Relaxed structures: P63/mmc Mg(0001) on Pm-3m ErMg(110)

12 cells of Mg(0001) on 5 of ErMg(110), with [1-210] along [1-1-2]; the film is strained by −0.6% and −2.6% in the plane and +0.8% along its normal. The learned potential PET-MAD placed the film on the substrate, for up to three pairs of terminations. DFT then relaxed up to 6 Å on each side of the interface, with the rest of the substrate held and the rest of the film rigid, and the same atoms of each slab alone.

The interface (Er25Mg85), relaxed in r2SCAN+rVV10:
110
Lattice="-7.497 5.3012 0 -3.7485 -10.6024 0 0 0 38.4" pbc="T T F"
Mg -5.624 -7.962 7.191
Mg -9.373 -2.66 7.191
Mg -5.624 -2.66 7.191
Mg -1.876 -2.66 7.191
Mg -5.624 2.641 7.191
Er -7.498 -5.312 7.345
Er -3.749 -5.312 7.345
Er -7.498 -0.011 7.345
Er -3.749 -0.011 7.345
Er -7.498 5.29 7.345
Er -3.754 -7.954 9.88
Er -7.502 -2.652 9.88
Er -3.754 -2.652 9.88
Er -7.502 2.649 9.88
Er -3.753 2.649 9.88
Mg -9.371 -5.301 9.964
Mg -5.622 -5.301 9.964
Mg -1.874 -5.301 9.964
Mg -5.623 0 9.964
Mg -1.874 0 9.964
Mg -5.623 -7.952 12.614
Er -7.497 -5.301 12.614
Er -3.748 -5.301 12.614
Mg -9.371 -2.651 12.614
Mg -5.623 -2.651 12.614
Mg -1.874 -2.651 12.614
Er -7.497 0 12.614
Er -3.748 0 12.614
Er 0 0 12.614
Mg -5.623 2.651 12.614
Mg -9.398 -5.296 15.241
Mg -5.62 -5.281 15.206
Er -7.503 -2.643 15.215
Mg -9.371 -0.003 15.211
Mg -5.607 0.017 15.249
Mg -1.872 0.011 15.223
Er -7.487 -7.939 15.274
Er -3.749 -7.944 15.283
Er -3.75 -2.638 15.285
Er -7.512 2.659 15.281
Er -7.5 -5.335 17.78
Er -3.746 -5.288 17.782
Er -7.504 0.054 17.815
Mg -9.245 -2.655 17.871
Mg -5.767 -2.633 17.864
Er -3.695 0.006 17.869
Er -0.041 0.007 17.885
Mg -5.624 2.648 17.899
Mg -5.622 -7.878 17.981
Mg -1.865 -2.692 18
Mg -7.981 -7.281 20.521
Mg -7.16 2.125 20.505
Mg -5.566 -9.116 20.647
Mg -2.888 -7.653 20.558
Mg -5.328 -5.857 20.553
Mg -2.309 -4.614 20.595
Mg -4.761 -2.82 20.577
Mg -2.091 -1.374 20.647
Mg -7.736 -4.047 20.695
Mg -10.377 -5.453 20.849
Mg -7.415 -1.127 20.756
Mg -4.785 0.285 20.768
Mg -4.56 -7.547 23.197
Mg -7.062 -5.788 23.2
Mg -4.208 -4.471 23.192
Mg -1.416 -3.124 23.192
Mg -6.669 -2.688 23.247
Mg -3.903 -1.354 23.236
Mg -9.229 -0.939 23.246
Mg -3.589 1.72 23.229
Mg -6.075 3.459 23.239
Mg -9.513 -3.968 23.281
Mg -1.068 -0.037 23.284
Mg -6.449 0.415 23.277
Mg -5.55 -9 25.801
Mg -2.739 -7.675 25.801
Mg -8.049 -7.233 25.801
Mg -5.238 -5.908 25.801
Mg -10.548 -5.466 25.801
Mg -2.427 -4.583 25.801
Mg -7.737 -4.141 25.801
Mg -4.926 -2.816 25.801
Mg -2.114 -1.49 25.801
Mg -7.425 -1.049 25.801
Mg -4.613 0.277 25.801
Mg -7.112 2.044 25.801
Mg -4.525 -7.554 28.415
Mg -7.024 -5.787 28.415
Mg -4.212 -4.461 28.415
Mg -9.523 -4.02 28.415
Mg -1.401 -3.136 28.415
Mg -6.711 -2.694 28.415
Mg -3.9 -1.369 28.415
Mg -9.21 -0.927 28.415
Mg -1.088 -0.044 28.415
Mg -6.399 0.398 28.415
Mg -3.587 1.723 28.415
Mg -6.087 3.49 28.415
Mg -5.55 -9 31.05
Mg -2.738 -7.675 31.05
Mg -8.049 -7.233 31.05
Mg -5.237 -5.908 31.05
Mg -10.548 -5.466 31.05
Mg -2.426 -4.583 31.05
Mg -7.736 -4.141 31.05
Mg -4.925 -2.816 31.05
Mg -2.114 -1.49 31.05
Mg -7.424 -1.049 31.05
Mg -4.612 0.277 31.05
Mg -7.112 2.044 31.05

The strained slab of P63/mmc Mg(0001) alone (Mg60), relaxed in r2SCAN+rVV10:
60
Lattice="-7.497 5.3012 0 -3.7485 -10.6024 0 0 0 24" pbc="T T F"
Mg -5.557 -8.989 6.754
Mg -2.747 -7.664 6.765
Mg -8.056 -7.223 6.765
Mg -5.245 -5.899 6.753
Mg -10.555 -5.457 6.759
Mg -2.432 -4.574 6.755
Mg -7.743 -4.131 6.761
Mg -4.933 -2.805 6.762
Mg -2.122 -1.48 6.756
Mg -7.431 -1.038 6.755
Mg -4.62 0.286 6.756
Mg -7.115 2.056 6.766
Mg -4.538 -7.547 9.392
Mg -7.036 -5.779 9.396
Mg -4.224 -4.457 9.389
Mg -9.533 -4.012 9.392
Mg -1.414 -3.13 9.391
Mg -6.723 -2.687 9.393
Mg -3.911 -1.362 9.396
Mg -9.223 -0.919 9.393
Mg -1.101 -0.036 9.389
Mg -6.41 0.404 9.391
Mg -3.599 1.729 9.391
Mg -6.097 3.5 9.398
Mg -5.559 -8.989 11.998
Mg -2.748 -7.664 11.998
Mg -8.058 -7.222 11.998
Mg -5.247 -5.897 11.998
Mg -10.557 -5.455 11.998
Mg -2.435 -4.572 11.998
Mg -7.746 -4.13 11.998
Mg -4.934 -2.805 11.998
Mg -2.123 -1.479 11.998
Mg -7.433 -1.038 11.998
Mg -4.622 0.288 11.998
Mg -7.121 2.055 11.998
Mg -4.533 -7.543 14.612
Mg -7.032 -5.776 14.612
Mg -4.221 -4.45 14.612
Mg -9.531 -4.009 14.612
Mg -1.41 -3.125 14.612
Mg -6.72 -2.683 14.612
Mg -3.909 -1.358 14.612
Mg -9.219 -0.916 14.612
Mg -1.097 -0.033 14.612
Mg -6.408 0.409 14.612
Mg -3.596 1.734 14.612
Mg -6.095 3.501 14.612
Mg -5.559 -8.989 17.247
Mg -2.747 -7.664 17.247
Mg -8.057 -7.222 17.247
Mg -5.246 -5.897 17.247
Mg -10.556 -5.455 17.247
Mg -2.435 -4.572 17.247
Mg -7.745 -4.13 17.247
Mg -4.934 -2.805 17.247
Mg -2.122 -1.479 17.247
Mg -7.433 -1.038 17.247
Mg -4.621 0.288 17.247
Mg -7.12 2.055 17.247
